Relaxed structures: R-3m RbYS2(0001) on F-43m GaAs(111)B

4 cells of RbYS2(0001) on 4 of GaAs(111)B, with [2-1-10] along [10-1]; the film is strained by −1.3% and −1.3% in the plane and +0.9% along its normal. The learned potential PET-MAD placed the film on the substrate, for up to three pairs of terminations. DFT then relaxed up to 6 Å on each side of the interface, with the rest of the substrate held and the rest of the film rigid, and the same atoms of each slab alone.

The interface (28 As, 28 Ga, 12 Rb, 24 S and 12 Y atoms), relaxed in r2SCAN+rVV10:
104
Lattice="7.9899 0 0 -3.9949 6.9194 0 0 0 60.48" pbc="T T F"
Ga 3.992 2.481 7.717
Ga -2.154 5.673 7.718
Ga 2.153 5.671 7.713
As -0.003 0.291 7.801
As -1.746 3.308 7.8
As 1.741 3.31 7.798
As 0 6.915 7.861
Ga 0.002 0.004 10.282
Ga -1.991 3.454 10.282
Ga 1.993 3.455 10.28
Ga 0.003 6.918 10.357
As 1.993 1.155 11.147
As 6.001 1.155 11.148
As 0.002 4.604 11.147
As 3.996 4.611 11.137
Ga 1.998 1.153 13.584
Ga 5.992 1.153 13.584
Ga 0 4.613 13.584
Ga 3.995 4.613 13.584
As 0 2.307 14.399
As 3.995 2.307 14.399
As -1.998 5.766 14.399
As 1.998 5.766 14.399
Ga 0 2.307 16.846
Ga 3.995 2.307 16.846
Ga -1.998 5.766 16.846
Ga 1.998 5.766 16.846
As 0 0 17.661
As 3.995 0 17.661
As -1.997 3.46 17.661
As 1.997 3.46 17.661
Ga 0 0 20.107
Ga 3.995 0 20.107
Ga -1.997 3.46 20.107
Ga 1.997 3.46 20.107
As 1.998 1.153 20.923
As 5.992 1.153 20.923
As 0 4.613 20.923
As 3.995 4.613 20.923
Ga 1.998 1.153 23.369
Ga 5.992 1.153 23.369
Ga 0 4.613 23.369
Ga 3.995 4.613 23.369
As -1.999 5.766 24.138
As 0.008 2.312 24.18
As 3.98 2.314 24.196
As 1.995 5.751 24.208
Ga -0.149 2.24 26.633
Ga -2.019 5.765 26.557
Ga 4.128 2.226 26.661
Ga 1.977 5.964 26.677
As 1.99 3.469 27.314
As 0.039 0.004 27.555
As -2 3.506 27.561
As -0.081 6.905 27.577
Ga 1.877 3.303 29.685
Rb 5.946 1.121 29.942
Rb -2.078 5.709 30.065
S 1.884 3.373 31.911
S 5.889 3.37 32.286
S -0.078 6.859 32.281
S 3.877 6.852 32.288
Y 1.897 1.021 33.68
Y -0.152 4.568 33.678
Y 3.948 4.569 33.689
Y 5.891 1.078 33.768
S -0.048 2.262 35.178
S 3.84 2.26 35.182
S 1.895 5.629 35.18
S -2.099 5.69 35.202
Rb 1.895 3.386 37.544
Rb 5.889 3.386 37.544
Rb -0.103 6.845 37.544
Rb 3.892 6.845 37.544
S 1.895 1.078 39.89
S 5.89 1.078 39.89
S -0.102 4.538 39.89
S 3.893 4.538 39.89
Y -0.103 2.233 41.387
Y 3.892 2.233 41.387
Y -2.101 5.693 41.387
Y 1.894 5.693 41.387
S 1.894 3.386 42.883
S 5.889 3.386 42.883
S -0.103 6.846 42.883
S 3.892 6.846 42.883
Rb 1.895 1.079 45.227
Rb 5.889 1.079 45.227
Rb -0.103 4.539 45.227
Rb 3.892 4.539 45.227
S -0.092 2.223 47.549
S 3.878 2.238 47.55
S -2.114 5.697 47.55
S 1.905 5.683 47.549
Y 5.905 3.373 49.038
Y -0.087 6.833 49.038
Y 1.879 3.391 49.072
Y 3.877 6.851 49.072
S 5.886 1.081 50.534
S -0.106 4.54 50.534
S 1.896 1.076 50.553
S 3.893 4.536 50.553
Rb 3.911 2.221 52.613
Rb -2.082 5.681 52.613

The strained slab of R-3m RbYS2(0001) alone (12 Rb, 24 S and 12 Y atoms), relaxed in r2SCAN+rVV10:
48
Lattice="7.9899 0 0 -3.9949 6.9194 0 0 0 35.84" pbc="T T F"
Rb 3.911 2.268 6.737
Rb -2.081 5.728 6.737
S 5.924 3.413 8.738
S -0.068 6.873 8.738
S 1.929 3.413 8.754
S 3.927 6.872 8.754
Y 5.944 1.095 10.229
Y -0.048 4.554 10.229
Y 1.913 1.116 10.257
Y 3.91 4.576 10.257
S -0.078 2.265 11.74
S 3.94 2.252 11.737
S -2.053 5.712 11.737
S 1.92 5.725 11.74
Rb 1.93 3.412 14.08
Rb 5.925 3.412 14.08
Rb -0.067 6.872 14.08
Rb 3.928 6.872 14.08
S 1.931 1.105 16.426
S 5.926 1.105 16.426
S -0.067 4.564 16.426
S 3.928 4.564 16.426
Y -0.068 2.26 17.922
Y 3.927 2.26 17.922
Y -2.065 5.719 17.922
Y 1.93 5.719 17.922
S 1.93 3.413 19.419
S 5.925 3.413 19.419
S -0.067 6.873 19.419
S 3.928 6.873 19.419
Rb 1.93 1.106 21.763
Rb 5.925 1.106 21.763
Rb -0.067 4.566 21.763
Rb 3.928 4.566 21.763
S -0.056 2.25 24.085
S 3.914 2.264 24.085
S -2.079 5.724 24.085
S 1.941 5.71 24.085
Y 1.915 3.418 25.607
Y 5.941 3.4 25.574
Y -0.052 6.859 25.574
Y 3.912 6.878 25.607
S 1.932 1.103 27.088
S 5.922 1.108 27.069
S -0.07 4.567 27.069
S 3.929 4.563 27.088
Rb 3.946 2.248 29.149
Rb -2.046 5.708 29.149

The interface (28 As, 28 Ga, 12 Rb, 24 S and 12 Y atoms), relaxed in r2SCAN+rVV10:
104
Lattice="7.9899 0 0 -3.9949 6.9194 0 0 0 61.44" pbc="T T F"
As -2.003 5.761 6.798
Ga -2.003 3.704 8.357
Ga -3.782 6.794 8.365
Ga -0.223 6.79 8.367
As 5.984 1.148 8.885
Ga 1.994 3.463 9.24
As 1.994 1.129 9.505
As -0.03 4.619 9.505
As 4.017 4.624 9.508
Ga 5.992 1.155 11.602
Ga 1.997 1.166 11.926
Ga 0.011 4.606 11.926
Ga 3.985 4.607 11.93
As 0 2.307 12.661
As 3.995 2.307 12.661
As -1.998 5.766 12.661
As 1.998 5.766 12.661
Ga 0 2.307 15.107
Ga 3.995 2.307 15.107
Ga -1.998 5.766 15.107
Ga 1.998 5.766 15.107
As 0 0 15.922
As 3.995 0 15.922
As -1.997 3.46 15.922
As 1.997 3.46 15.922
Ga 0 0 18.369
Ga 3.995 0 18.369
Ga -1.997 3.46 18.369
Ga 1.997 3.46 18.369
As 1.998 1.153 19.184
As 5.992 1.153 19.184
As 0 4.613 19.184
As 3.995 4.613 19.184
Ga 1.998 1.153 21.631
Ga 5.992 1.153 21.631
Ga 0 4.613 21.631
Ga 3.995 4.613 21.631
As 0 2.307 22.446
As 3.995 2.307 22.446
As -1.998 5.766 22.446
As 1.998 5.766 22.446
Ga -0.004 2.291 24.897
Ga 3.992 2.316 24.903
Ga -2.013 5.783 24.898
Ga 2.013 5.785 24.896
As 0.001 0.004 25.703
As -1.981 3.477 25.716
As 1.973 3.48 25.711
As 0.001 6.909 25.725
Ga 4 0.471 28.121
Ga 2.428 3.232 28.091
Ga 5.574 3.24 28.106
Ga -3.989 6.909 28.137
As 1.938 1.137 29.184
As 6.066 1.127 29.192
As 3.984 4.683 29.221
Rb 0.055 2.278 32.101
Rb 4.045 2.272 32.079
S 2.057 1.129 34.31
S 6.054 1.129 34.31
S 0.06 4.566 34.324
S 4.055 4.564 34.328
Y -1.939 3.439 35.794
Y 2.057 3.439 35.794
Y -3.935 6.869 35.757
Y 0.06 6.871 35.756
S 0.057 2.262 37.308
S 4.051 2.261 37.308
S -1.939 5.747 37.304
S 2.055 5.747 37.304
Rb 2.054 1.123 39.636
Rb 6.05 1.123 39.636
Rb 0.057 4.583 39.636
Rb 4.052 4.583 39.636
S -1.941 3.428 41.982
S 2.054 3.428 41.982
S -3.938 6.888 41.982
S 0.056 6.888 41.982
Y 0.057 2.277 43.479
Y 4.052 2.277 43.479
Y -1.94 5.736 43.479
Y 2.055 5.736 43.479
S 2.055 1.123 44.975
S 6.05 1.123 44.975
S 0.058 4.583 44.975
S 4.052 4.583 44.975
Rb -1.94 3.429 47.319
Rb 2.055 3.429 47.319
Rb -3.938 6.889 47.319
Rb 0.057 6.889 47.319
S 0.055 2.291 49.642
S 4.05 2.291 49.642
S -1.943 5.722 49.641
S 2.052 5.722 49.641
Y 2.051 1.103 51.13
Y 6.046 1.103 51.13
Y 0.054 4.599 51.164
Y 4.049 4.599 51.164
S -1.942 3.427 52.645
S 2.053 3.427 52.645
S -3.938 6.893 52.626
S 0.057 6.893 52.626
Rb 0.057 2.255 54.705
Rb 4.051 2.255 54.705
